Relaxed surfaces of Al2GeO5 (P-1)

Miller indices refer to the conventional cell with roughly a = 7.2 Å, b = 8.0 Å, c = 5.7 Å, alpha = 90.0°, beta = 101.2°, gamma = 106.0°. A slab's termination, or an adsorbate's site, needn't be the most stable one. Unless it was free, the lattice is the bulk crystal's, which may come from another functional.

A (010) slab (16 Al, 8 Ge and 40 O atoms), relaxed in r2SCAN:
64
Lattice="5.6412 0 0 -1.4033 7.1248 0 0 0 28.7215" pbc="T T F"
O 2.32 3.937 6.98
O -0.407 4.048 6.952
Al 1.024 4.94 7.558
O 1.904 6.584 7.687
Ge 3.791 3.618 7.776
O -0.674 6.577 8.033
O 3.62 1.824 8.168
Al 4.836 0.43 8.268
Al 2.114 0.664 8.367
O 0.694 1.81 8.625
O 0.727 4.58 9.347
O 3.766 4.414 9.415
Al -0.662 5.82 9.796
Ge 0.711 2.931 9.992
O 3.496 7.034 10.006
O 0.704 7.101 10.107
O 2.141 2.637 10.948
O 4.979 2.678 11.055
Ge 2.135 6.812 11.07
Al 3.522 3.881 11.159
O -0.824 5.29 11.559
O 2.211 5.193 11.738
O 3.574 0.825 12.411
O 0.708 0.776 12.58
Al 2.141 1.929 12.801
Al 4.968 2.097 12.837
O 3.431 3.291 12.95
Ge -0.716 6.2 13.064
O 0.842 3.189 13.348
Al 2.11 4.662 13.513
O 0.72 5.846 13.986
O 3.556 5.766 14.056
O 2.175 1.612 14.735
O 4.98 1.692 14.665
Al 0.785 2.796 15.208
O 2.053 4.269 15.373
Ge 3.611 1.258 15.657
O -0.536 4.167 15.771
Al 3.568 5.361 15.885
Al 0.754 5.529 15.92
O 2.187 6.682 16.142
O -0.679 6.633 16.311
O 0.684 2.265 16.983
O 3.718 2.168 17.162
Al -0.628 3.577 17.562
Ge 0.759 0.646 17.652
O 3.557 4.78 17.666
O 0.754 4.821 17.774
O 2.191 0.357 18.615
O 5.04 0.424 18.716
Ge 2.184 4.527 18.73
Al 3.557 1.638 18.925
O 4.77 3.044 19.306
O 2.167 2.878 19.374
O 2.201 5.648 20.096
Al 0.781 6.794 20.354
Al 3.7 7.028 20.453
O -0.725 5.634 20.553
O 3.569 0.881 20.688
Ge 4.745 3.84 20.946
O 0.99 0.874 21.034
Al 1.871 2.518 21.163
O 0.575 3.521 21.741
O 3.302 3.41 21.769

A (100) slab (16 Al, 8 Ge and 40 O atoms), relaxed in r2SCAN:
64
Lattice="5.6412 0 0 -0.02 8.0292 0 0 0 26.2584" pbc="T T F"
O 3.514 6.84 6.98
O 0.692 7.211 6.976
O 0.709 2.65 7.107
O 3.517 3.37 7.108
Al 0.715 0.886 7.346
Al 3.512 5.135 7.345
O 2.225 1.079 8.232
O 4.843 1.083 8.228
O 2.002 4.941 8.229
O 5.026 4.936 8.223
Al 2.113 3.012 8.286
Al 4.934 3.011 8.268
Ge 0.688 6.075 8.284
Ge 3.519 7.972 8.292
O 0.691 2.88 9.589
O 3.536 3.156 9.593
O 0.678 6.973 9.802
O 3.529 7.054 9.801
Al 2.101 7.018 10.986
O 2.106 0.937 11.139
Ge 0.681 1.939 11.074
Ge 3.56 4.076 11.094
O 4.94 0.863 11.2
O 2.131 5.077 11.189
O 4.935 5.157 11.246
Al 4.923 7.024 11.157
O 0.795 6.836 12.335
O 3.387 7.245 12.331
Al 3.486 1.086 12.398
O 3.664 2.908 12.416
O 0.631 3.08 12.428
Al 0.75 4.937 12.449
O 2.203 0.938 13.831
O 4.812 1.109 13.842
Al 2.065 7.11 13.81
Al 4.99 2.932 13.86
O 5.069 4.802 13.928
O 2.02 5.211 13.924
O 3.521 6.89 15.012
O 0.729 3.08 15.119
O 3.536 3.154 15.058
Al 3.533 5.023 15.102
O 0.684 6.97 15.069
Ge 2.154 2.079 15.184
Ge 4.896 7.971 15.165
Al 0.714 5.029 15.273
O 4.926 4.993 16.457
O 2.136 5.074 16.456
O 4.94 0.861 16.665
O 2.144 1.138 16.669
Al 0.721 1.006 17.972
Al 3.542 1.007 17.991
O 0.609 2.938 18.026
O 3.633 2.935 18.03
Ge 4.937 4.075 17.967
Ge 2.127 5.972 17.974
O 0.813 7.106 18.029
O 3.43 7.111 18.035
Al 2.12 3.132 18.913
Al 4.944 6.912 18.913
O 4.959 0.648 19.151
O 2.125 1.368 19.152
O 2.122 4.836 19.282
O 4.942 5.207 19.279

A (101) slab (24 Al, 12 Ge and 60 O atoms), relaxed in r2SCAN:
96
Lattice="8.0293 0 0 2.0264 9.8123 0 0 0 25.6755" pbc="T T F"
O 6.64 1.904 7.389
O 6.69 5.956 7.543
O 3.164 2.185 7.747
O 8.797 3.889 7.815
Ge 7.037 0.296 7.928
O 4.934 8.066 7.939
O 9.135 8.298 7.899
O 0.859 0.155 8.035
O 5.037 0.256 8.005
Al 4.901 2.155 7.99
Al 7.13 4.356 8.031
O 3.251 6.33 7.964
Al 3.032 8.112 8.014
O 5.263 3.969 8.096
Al 5.072 6.174 8.067
Ge 2.026 3.09 8.669
Ge 6.015 9.015 8.923
O 3.043 4.177 9.703
Al 2.926 6.009 9.811
Al 8.951 7.978 9.801
O 2.776 8.099 9.822
Al 1.104 0.22 9.932
O 7.109 0.23 9.878
O 1.164 2.094 9.928
O 5.095 2.22 9.875
O 6.944 4.227 9.873
O 4.84 5.947 9.929
O 9.095 6.142 9.905
O 2.931 0.062 10.034
Al 4.968 4.055 9.951
O 7.145 8.136 9.966
Ge 6.059 1.236 10.934
Ge 7.972 5.174 10.892
Al 1.08 2.34 11.736
O 3.146 6.248 11.714
O 4.968 0.198 11.827
O 1.206 0.439 11.832
O 4.904 4.262 11.811
Al 5.017 6.182 11.824
O 6.905 6.233 11.79
O 8.933 8.026 11.755
Al 3.102 0.275 11.913
O 7.119 2.194 11.893
O 0.968 4.181 11.927
Al 7.105 8.092 11.915
O 2.999 2.157 11.98
O 5.246 8.116 12.055
Ge 2.098 7.172 12.754
Ge 3.975 3.251 12.921
O 0.827 2.307 13.621
O 5.105 6.242 13.748
O 3.074 8.266 13.695
O 2.841 0.171 13.843
Al 0.945 0.336 13.762
O 7.108 0.413 13.849
Al 6.998 2.331 13.761
O 6.983 8.229 13.782
O 5.169 2.397 13.92
Al 1.056 4.241 13.852
O 7.197 4.19 13.885
O 9.199 6.161 13.865
Al 4.993 8.083 13.94
O 2.927 4.175 13.961
Ge 8.043 9.187 14.741
Ge 6.131 5.249 14.784
O 1.115 0.549 15.642
Al 2.942 0.391 15.743
O 6.958 2.286 15.71
O 1.233 4.476 15.746
Al 9.134 6.368 15.724
O 4.909 8.329 15.747
O 4.967 0.38 15.797
O 5.008 4.281 15.77
O 7.158 6.196 15.803
O 9.007 8.203 15.8
O 3.297 2.324 15.853
Al 5.151 2.445 15.874
Al 3.147 4.414 15.865
O 3.031 6.246 15.972
Ge 8.087 1.408 16.753
Ge 4.047 7.333 17.006
O 3.187 0.456 17.641
Al 1.001 4.249 17.608
Al 6.973 6.067 17.644
O 8.84 6.454 17.58
Ge 5.039 0.315 17.748
O 7.039 0.354 17.671
Al 3.041 2.31 17.662
O 1.14 2.357 17.737
O 2.822 4.093 17.712
Al 9.201 8.268 17.685
O 4.967 2.125 17.776
O 5.306 6.534 17.861
O 2.909 8.238 17.929
O 7.413 4.467 18.133
O 7.462 8.519 18.287

A (011) slab (24 Al, 12 Ge and 60 O atoms), relaxed in r2SCAN:
96
Lattice="7.2617 0 0 -1.1349 9.7354 0 0 0 28.2843" pbc="T T F"
O 6.056 3.843 7.116
O 1.418 4.122 7.586
O 3.405 1.761 7.915
Al 4.771 2.815 7.888
Al 5.624 5.26 8.145
O 2.496 6.837 8.059
Al 0.124 3.212 8.343
O 4.049 4.455 8.334
Ge 2.419 5.151 8.511
O 5.511 6.923 8.46
O 6.037 2.047 8.816
Al 2.083 7.941 9.318
O 6.136 9.489 9.328
O 6.722 4.597 9.418
Ge 2.75 1.552 9.503
O 1.094 2.138 9.554
Ge 6.166 7.861 9.768
O 0.567 7.218 9.93
O 1.899 9.593 9.952
Al 6.805 1.194 10.251
O 2.104 4.97 10.251
O 3.614 2.531 10.728
O 2.949 7.463 10.822
Ge 6.248 4.384 11.084
O 4.643 5.115 11.162
O 5.3 0.332 11.318
Al 1.411 6.386 11.348
O 6.228 2.68 11.415
O 5.555 7.702 11.426
Al 3.086 4.078 11.583
Al 2.606 9.032 11.828
O 0.507 0.61 11.908
O 0.074 5.344 12.069
Al 4.168 6.648 12.094
Al 4.749 1.856 12.237
O 1.166 7.968 12.431
O 1.653 3.244 12.49
O 2.55 5.585 12.592
Al 5.301 9.266 12.581
O 3.178 0.832 12.669
Ge 1.576 1.553 12.94
O 4.243 3.407 13.076
O 3.796 8.209 13.119
Al 1.1 4.696 13.545
O 5.686 1.051 13.663
O 4.967 6.072 13.703
O 6.141 8.463 14.03
Ge 0.545 7.874 14.056
Ge 5.123 4.41 14.228
O 6.788 3.822 14.254
O 1.116 1.499 14.621
O 0.701 6.213 14.581
Al 4.567 7.589 14.739
O 1.872 4.076 15.166
O 1.425 8.878 15.209
Ge 5.227 0.997 15.345
O 3.625 1.717 15.615
Al 0.367 3.019 15.703
O 3.118 6.699 15.692
O 4.015 9.041 15.795
O 4.502 4.317 15.853
Al 2.053 0.694 16.048
Al 1.5 5.636 16.19
O 5.594 6.941 16.216
O 6.295 1.939 16.377
Al 3.062 3.253 16.456
Al 2.582 8.207 16.701
O 0.113 4.583 16.858
Al 4.257 5.899 16.937
O -0.56 9.605 16.869
O 1.503 2.217 16.966
O 1.025 7.17 17.122
Ge -0.58 7.901 17.201
O 2.719 4.822 17.463
O 3.189 0.019 17.557
Al -0.002 1.356 18.033
O 3.564 7.315 18.033
O 3.769 2.691 18.332
O 5.101 5.067 18.354
Ge -0.498 4.424 18.517
O 5.709 0.412 18.73
Ge 4.052 0.997 18.782
O 6.208 7.687 18.867
O 6.794 2.796 18.957
Al 3.585 4.344 18.966
O 0.766 0.503 19.468
O 0.157 5.362 19.824
Ge 3.249 7.134 19.773
O 1.619 7.83 19.95
Al 5.544 9.073 19.941
Al 0.044 7.025 20.14
O 3.172 5.448 20.225
O 3.398 0.788 20.37
Al 0.897 9.47 20.396
O 4.25 8.162 20.698
O -0.388 8.442 21.168
